Relaxed structures from a DFT study of the aqueous half-reaction [Ru(NH3)(H2O)5]⁴⁺ + e⁻ ⇌ [Ru(NH3)(H2O)5]³⁺

They can include metastable forms and fragments. Learned potentials proposed many of the starting structures.

A dissolved species (13 H, 1 N, 5 O and 1 Ru atoms, charge +4, triplet), relaxed in B3LYP-D4 in a continuum of water:
20
pbc="F F F"
Ru -0.015 -0.014 -0.171
N 0.556 0.243 1.777
H 0.95 -0.63 2.154
H 1.27 0.981 1.855
H -0.251 0.511 2.358
O -0.596 -0.25 -2.123
O 0.664 -1.861 -0.174
O 1.765 0.635 -0.766
O -1.776 -0.667 0.476
O -0.71 1.832 -0.215
H -0.812 -1.155 -2.423
H -1.28 0.359 -2.467
H 1.552 -2.113 -0.499
H 0.111 -2.647 0.011
H 2.002 1.584 -0.73
H 2.568 0.084 -0.673
H -1.861 -1.544 0.903
H -2.433 -0.05 0.857
H -1.569 2.086 0.179
H -0.135 2.616 -0.329

A dissolved species (13 H, 1 N, 5 O and 1 Ru atoms, charge +4, triplet), relaxed in B3LYP-D4 in a continuum of water:
20
pbc="F F F"
Ru -0.121 0.037 0.008
N 1.695 -0.622 -0.665
H 2.408 -0.518 0.07
H 1.645 -1.616 -0.931
H 1.997 -0.081 -1.487
O 0.598 -0.033 1.861
O -1.94 0.705 0.675
O 0.493 1.9 -0.157
O -0.769 -1.81 0.194
O -0.781 0.079 -1.866
H 0.281 -0.712 2.49
H 0.813 0.791 2.343
H -2.429 0.123 1.29
H -1.983 1.619 1.02
H 0.365 2.442 -0.961
H 1.132 2.317 0.456
H -1.352 -2.253 -0.455
H -0.574 -2.388 0.958
H -0.477 0.764 -2.496
H -1 -0.744 -2.347

A dissolved species (13 H, 1 N, 5 O and 1 Ru atoms, charge +4, triplet), relaxed in B3LYP-D4 in a continuum of water:
20
pbc="F F F"
Ru 0.153 0.093 0.044
N -1.668 -0.654 -0.514
H -2.057 -0.114 -1.3
H -1.582 -1.637 -0.808
H -2.334 -0.608 0.27
O -0.457 1.911 -0.482
O 0.841 -0.207 -1.78
O 1.975 0.868 0.58
O 0.714 -1.74 0.556
O -0.486 0.406 1.881
H -1.127 2.387 0.051
H -0.551 2.157 -1.424
H 1.068 -1.093 -2.128
H 0.722 0.433 -2.512
H 2.755 0.597 0.057
H 2.217 0.845 1.528
H 0.926 -2.419 -0.116
H 0.394 -2.166 1.377
H -0.89 1.246 2.178
H -0.613 -0.304 2.541

A dissolved species (13 H, 1 N, 5 O and 1 Ru atoms, charge +4, triplet), relaxed in B3LYP-D4 in a continuum of water:
20
pbc="F F F"
Ru -0.027 0.048 0.063
N 0.063 -1.662 -1.054
H 0.541 -1.485 -1.948
H 0.579 -2.397 -0.549
H -0.884 -2.012 -1.255
O 1.374 0.831 -1.111
O -1.414 0.766 -1.136
O -0.124 1.767 1.177
O 1.362 -0.64 1.276
O -1.42 -0.797 1.188
H -2.367 -0.568 1.11
H -0.47 2.567 0.734
H 1.15 1.552 -1.733
H -2.374 0.657 -0.978
H 1.183 -0.928 2.193
H -1.235 1.074 -2.047
H -1.224 -1.184 2.065
H 2.322 -0.556 1.107
H 2.289 0.948 -0.782
H 0.677 2.02 1.678

A dissolved species (15 H, 1 N, 6 O and 1 Ru atoms, charge +4, singlet), relaxed in B3LYP-D4 in a continuum of water:
23
pbc="F F F"
Ru 0.03 0.053 0.215
N -0.387 -0.392 -1.761
H 0.148 0.224 -2.388
H -0.132 -1.365 -1.97
H -1.391 -0.264 -1.948
O 0.782 -1.135 1.657
O -1.436 0.655 1.502
O -1.33 -1.561 0.263
O 1.263 1.467 0.95
O -0.72 1.836 -0.628
O 1.871 -0.513 -0.613
H 1.72 -1.405 1.598
H 0.247 -1.898 1.952
H -1.596 0.056 2.257
H -1.338 1.561 1.856
H -2.254 -1.377 0.003
H -1.071 -2.41 -0.142
H 2.226 1.345 0.831
H 1.037 2.403 0.784
H -1.673 1.862 -0.844
H -0.236 2.249 -1.369
H 2.257 0.054 -1.308
H 1.982 -1.442 -0.895

A dissolved species (15 H, 1 N, 6 O and 1 Ru atoms, charge +4, singlet), relaxed in B3LYP-D4 in a continuum of water:
23
pbc="F F F"
Ru -0.137 -0.122 0.012
N 1.419 1.215 -0.248
H 2.259 0.72 -0.577
H 1.643 1.683 0.64
H 1.159 1.931 -0.938
O -0.918 1.737 0.587
O 0.064 -2.111 -0.376
O 0.405 -0.244 -2.027
O -1.881 0.008 -1.032
O 1.341 -0.739 1.365
O -1.214 -0.6 1.637
H -0.504 2.215 1.331
H -1.096 2.386 -0.122
H -0.481 -2.463 -1.107
H -0.036 -2.71 0.39
H 1.277 -0.622 -2.251
H 0.261 0.539 -2.593
H -2.054 -0.719 -1.662
H -2.691 0.15 -0.504
H 1.59 -0.138 2.093
H 2.162 -1.124 1
H -1.8 0.085 2.017
H -0.768 -1.079 2.364

A dissolved species (15 H, 1 N, 6 O and 1 Ru atoms, charge +4, singlet), relaxed in B3LYP-D4 in a continuum of water:
23
pbc="F F F"
Ru 0.025 0.178 -0.011
N -0.285 -1.86 -0.184
H -0.515 -2.085 -1.16
H -1.074 -2.145 0.411
H 0.551 -2.387 0.101
O 1.493 -0.517 -1.353
O -0.1 1.444 -1.613
O 0.28 -0.582 1.922
O 1.69 1.14 0.595
O -0.968 1.534 1.106
O -1.932 -0.19 -0.74
H 1.194 -0.822 -2.232
H 2.162 -1.152 -1.029
H 0.759 1.735 -1.976
H -0.642 2.246 -1.472
H 1.041 -1.174 2.083
H -0.496 -0.968 2.372
H 1.945 1.075 1.537
H 2.492 1.068 0.042
H -1.899 1.759 0.91
H -0.848 1.503 2.075
H -2.614 -0.31 -0.05
H -2.26 0.512 -1.335

A dissolved species with 12 outer waters (37 H, 1 N, 17 O and 1 Ru atoms, charge +4, triplet), relaxed in B3LYP-D4 in a continuum of water:
56
pbc="F F F"
Ru 0.182 -0.378 -0.46
N 0.5 -2.208 -1.369
H 1.305 -2.159 -2.002
H 0.69 -2.942 -0.658
H -0.319 -2.489 -1.918
O 1.759 0.345 -1.396
O -1.007 0.152 -1.947
O -0.16 1.383 0.471
O 1.397 -0.891 1.017
O -1.413 -1.216 0.419
H -2.286 -0.93 0.012
H -0.664 2.107 -0.081
H 1.655 0.926 -2.214
H -1.992 0.109 -1.774
H 1.03 -1.391 1.826
H -0.743 0.031 -2.946
H -1.534 -1.271 1.428
H 2.275 -1.352 0.758
H 2.579 0.654 -0.836
H 0.632 1.799 0.942
O -3.755 2.144 0.473
H -3.334 1.955 1.345
H -4.596 2.589 0.659
O -0.209 -0.099 -4.318
H -0.851 0.145 -5.003
H 0.465 0.62 -4.306
O 1.255 -4.037 0.764
H 1.124 -4.995 0.821
H 0.926 -3.663 1.608
O 0.564 -2.361 2.956
H 1.092 -2.326 3.768
H -0.333 -2.02 3.185
O -1.884 -1.232 2.961
H -2.045 -0.256 3.037
H -2.72 -1.673 3.178
O 1.599 1.81 -3.562
H 1.227 2.698 -3.432
H 2.469 1.951 -3.971
O 3.386 -2.343 0.338
H 2.851 -3.158 0.482
H 4.125 -2.398 0.965
O 1.9 2.409 1.728
H 1.907 3.38 1.762
H 1.928 2.119 2.655
O 3.671 1.135 0.049
H 4.273 1.746 -0.403
H 3.18 1.679 0.71
O -3.386 -0.126 -0.908
H -3.68 0.697 -0.433
H -4.173 -0.556 -1.276
O -1.518 3.122 -0.762
H -2.417 2.894 -0.417
H -1.548 2.926 -1.713
O -2.116 1.425 2.579
H -1.9 2.09 3.252
H -1.363 1.431 1.952
